Relaxed structures: Fm-3m PbTe(100) on Fm-3m Rb2SnCl6(100)

5 cells of PbTe(100) on 2 of Rb2SnCl6(100), with [031] along [001]; the film is strained by −2.6% and −2.6% in the plane and +0.3% along its normal. The learned potential PET-MAD placed the film on the substrate, for up to three pairs of terminations. DFT then relaxed up to 6 Å on each side of the interface, with the rest of the substrate held and the rest of the film rigid, and the same atoms of each slab alone.

The interface (48 Cl, 35 Pb, 16 Rb, 8 Sn and 35 Te atoms), relaxed in r2SCAN+rVV10:
142
Lattice="7.087 7.087 0 -7.087 7.087 0 0 0 56" pbc="T T F"
Cl 3.537 3.537 6.729
Cl 3.537 10.624 6.729
Rb -3.552 7.089 7.145
Rb 3.535 7.089 7.145
Cl -5.264 5.269 9.227
Cl -1.821 5.269 9.219
Cl 1.823 5.269 9.227
Cl 5.266 5.269 9.219
Cl -5.267 8.897 9.23
Cl -1.821 8.895 9.223
Cl 1.82 8.897 9.23
Cl 5.266 8.895 9.223
Sn -3.542 10.626 9.194
Sn 3.545 10.626 9.194
Cl -3.538 3.543 11.644
Cl -3.538 10.63 11.644
Rb 0.003 3.543 11.716
Rb 0.003 10.63 11.716
Rb -3.541 7.085 11.788
Cl -0.002 7.086 11.812
Rb 3.546 7.085 11.788
Cl 7.085 7.086 11.812
Sn 0 0 14.258
Cl -1.728 1.728 14.258
Cl 1.728 1.728 14.258
Cl -5.359 5.359 14.258
Cl -1.728 5.359 14.258
Cl 1.728 5.359 14.258
Cl 5.359 5.359 14.258
Sn 0 7.087 14.258
Cl -1.728 8.815 14.258
Cl 1.728 8.815 14.258
Cl 0 0 16.701
Cl 0 7.087 16.701
Cl -3.543 3.543 16.826
Rb 0 3.543 16.764
Cl 3.543 3.543 16.826
Rb -3.543 7.087 16.764
Rb 3.543 7.087 16.764
Rb 0 10.631 16.764
Cl -1.816 1.816 19.27
Cl 1.816 1.816 19.27
Sn -3.543 3.543 19.27
Sn 3.543 3.543 19.27
Cl -5.271 5.271 19.27
Cl -1.816 5.271 19.27
Cl 1.816 5.271 19.27
Cl 5.271 5.271 19.27
Cl -1.816 8.903 19.27
Cl 1.816 8.903 19.27
Rb 0.001 3.544 21.711
Cl -3.522 10.622 21.71
Cl 3.525 10.637 21.71
Rb -3.538 7.088 21.814
Rb 3.546 7.089 21.788
Cl -0.018 7.157 21.836
Rb 0.002 10.633 21.772
Cl 0.016 14.116 21.828
Cl 1.743 5.33 24.149
Cl 1.726 1.742 24.208
Cl -1.732 1.759 24.161
Cl -1.714 5.34 24.213
Sn -0.015 0.033 24.269
Cl 5.366 5.373 24.309
Sn 0.023 7.053 24.276
Cl 1.733 8.796 24.317
Cl -5.368 5.399 24.356
Cl -1.707 8.776 24.386
Rb 0.023 3.542 26.321
Rb 0.023 10.642 26.424
Cl -0.074 0.161 26.739
Cl 0.089 6.905 26.744
Te 2.251 2.886 29.619
Te -1.966 4.27 29.639
Te 3.685 7.123 29.671
Pb -0.549 1.371 29.834
Pb 0.834 5.783 29.823
Pb -3.395 7.123 29.788
Te -0.583 8.601 29.795
Te 0.874 12.734 29.784
Pb 2.316 9.932 29.94
Pb -2.032 11.407 29.944
Pb 2.25 2.867 32.822
Pb -1.961 4.289 32.837
Te 0.854 5.711 32.948
Te -3.399 7.123 32.915
Pb 3.686 7.123 32.856
Pb -0.57 8.548 32.917
Pb 0.862 12.783 32.91
Te -0.565 1.445 32.954
Te 2.285 9.955 33.002
Te -1.997 11.378 33.002
Pb -0.564 1.453 36.24
Te 2.271 2.87 36.24
Te -1.981 4.288 36.24
Pb 0.853 5.705 36.24
Pb -3.399 7.123 36.24
Te 3.688 7.123 36.24
Te -0.564 8.54 36.24
Pb 2.271 9.958 36.24
Pb -1.981 11.375 36.24
Te 0.853 12.792 36.24
Te -0.564 1.453 39.503
Pb 2.271 2.87 39.503
Pb -1.981 4.288 39.503
Te 0.853 5.705 39.503
Te -3.399 7.123 39.503
Pb 3.688 7.123 39.503
Pb -0.564 8.54 39.503
Te 2.271 9.958 39.503
Te -1.981 11.375 39.503
Pb 0.853 12.792 39.503
Pb -0.564 1.453 42.766
Te 2.271 2.87 42.766
Te -1.981 4.288 42.766
Pb 0.853 5.705 42.766
Pb -3.399 7.123 42.766
Te 3.688 7.123 42.766
Te -0.564 8.54 42.766
Pb 2.271 9.958 42.766
Pb -1.981 11.375 42.766
Te 0.853 12.792 42.766
Te -0.569 1.45 46.029
Te 0.848 5.702 46.029
Te -3.404 7.12 46.029
Te 2.266 9.954 46.029
Te -1.987 11.372 46.029
Pb 2.267 2.871 46.165
Pb -1.985 4.289 46.165
Pb 3.684 7.123 46.165
Pb -0.568 8.541 46.165
Pb 0.85 12.793 46.165
Pb -0.562 1.455 49.123
Pb 0.856 5.707 49.123
Pb -3.397 7.125 49.123
Pb 2.273 9.96 49.123
Pb -1.979 11.377 49.123
Te 2.273 2.864 49.324
Te -1.979 4.281 49.324
Te 3.691 7.116 49.324
Te -0.561 8.533 49.324
Te 0.856 12.786 49.324

The strained slab of Fm-3m PbTe(100) alone (35 Pb and 35 Te atoms), relaxed in r2SCAN+rVV10:
70
Lattice="7.087 7.087 0 -7.087 7.087 0 0 0 33.6" pbc="T T F"
Te 2.278 2.872 6.983
Te -1.973 4.289 6.984
Te 3.697 7.124 6.986
Te -0.557 8.542 6.986
Te 0.861 12.793 6.985
Pb -0.555 1.464 7.179
Pb 0.864 5.717 7.178
Pb -3.39 7.133 7.179
Pb 2.281 9.968 7.18
Pb -1.973 11.386 7.18
Pb 2.285 2.869 10.138
Pb -1.967 4.286 10.138
Pb 3.703 7.12 10.137
Pb -0.55 8.537 10.139
Pb 0.867 12.788 10.138
Te -0.55 1.446 10.27
Te 0.866 5.699 10.268
Te -3.39 7.117 10.27
Te 2.285 9.95 10.27
Te -1.968 11.369 10.269
Pb -0.551 1.453 13.534
Te 2.284 2.871 13.534
Te -1.968 4.288 13.534
Pb 0.867 5.705 13.534
Pb -3.385 7.123 13.534
Te 3.702 7.123 13.534
Te -0.551 8.54 13.534
Pb 2.284 9.958 13.534
Pb -1.968 11.375 13.534
Te 0.867 12.793 13.534
Te -0.551 1.453 16.796
Pb 2.284 2.871 16.796
Pb -1.968 4.288 16.796
Te 0.867 5.705 16.796
Te -3.385 7.123 16.796
Pb 3.702 7.123 16.796
Pb -0.551 8.54 16.796
Te 2.284 9.958 16.796
Te -1.968 11.375 16.796
Pb 0.867 12.793 16.796
Pb -0.551 1.453 20.059
Te 2.284 2.871 20.059
Te -1.968 4.288 20.059
Pb 0.867 5.705 20.059
Pb -3.385 7.123 20.059
Te 3.702 7.123 20.059
Te -0.551 8.54 20.059
Pb 2.284 9.958 20.059
Pb -1.968 11.375 20.059
Te 0.867 12.793 20.059
Te -0.556 1.45 23.322
Te 0.862 5.702 23.322
Te -3.391 7.12 23.322
Te 2.279 9.955 23.322
Te -1.973 11.372 23.322
Pb 2.28 2.871 23.458
Pb -1.972 4.289 23.458
Pb 3.698 7.124 23.458
Pb -0.554 8.541 23.458
Pb 0.863 12.793 23.458
Pb -0.548 1.455 26.416
Pb 0.869 5.707 26.416
Pb -3.383 7.125 26.416
Pb 2.286 9.96 26.416
Pb -1.966 11.377 26.416
Te 2.287 2.864 26.617
Te -1.965 4.281 26.617
Te 3.704 7.116 26.617
Te -0.548 8.534 26.617
Te 0.869 12.786 26.617
